Relaxed structures: Cmcm Sr2Ta2O7(010) on P4mm BaTiO3(110)

1 cell of Sr2Ta2O7(010) on 1 of BaTiO3(110), with [100] along [001]; the film is strained by +2.1% and −1.2% in the plane and −0.2% along its normal. The learned potential PET-MAD placed the film on the substrate, for up to three pairs of terminations. DFT then relaxed up to 6 Å on each side of the interface, with the rest of the substrate held and the rest of the film rigid, and the same atoms of each slab alone.

The strained slab of Cmcm Sr2Ta2O7(010) alone (28 O, 8 Sr and 8 Ta atoms), relaxed in r2SCAN+rVV10:
44
Lattice="4.0379 0 0 0 5.6231 0 0 0 38.4" pbc="T T F"
O 3.955 3.787 6.82
O 3.955 1.023 6.99
Sr 1.936 2.433 7.293
Ta 3.956 5.153 8.031
O 1.935 5.08 8.35
O 3.953 3.633 9.674
O 3.954 0.739 9.812
Ta 3.958 2.251 10.966
Sr 1.938 5.062 10.957
O 1.934 2.257 11.134
O 3.954 3.652 12.449
O 3.949 0.845 12.455
O 1.933 5.056 13.738
Sr 1.933 2.245 13.932
Ta 3.952 5.057 13.934
O 3.953 0.881 15.161
O 3.95 3.608 15.159
O 1.933 2.246 16.54
Ta 3.952 2.245 16.803
O 3.951 0.896 18.076
O 3.952 3.592 18.079
Sr 1.933 5.055 18.214
Sr 3.952 2.243 20.258
O 1.932 0.779 20.392
O 1.933 3.707 20.398
Ta 1.933 5.057 21.669
O 3.952 5.059 21.933
O 1.934 0.796 23.314
O 1.931 3.694 23.314
Ta 1.933 2.246 24.539
Sr 3.952 5.057 24.539
O 3.952 2.245 24.734
O 1.93 0.845 26.026
O 1.935 3.652 26.02
O 3.952 5.056 27.309
Sr 3.963 2.246 27.52
Ta 1.947 5.057 27.5
O 1.933 0.879 28.728
O 1.929 3.617 28.733
O 3.954 2.243 30.128
Ta 1.94 2.239 30.453
Sr 3.955 5.045 31.111
O 1.935 0.796 31.565
O 1.936 3.674 31.576
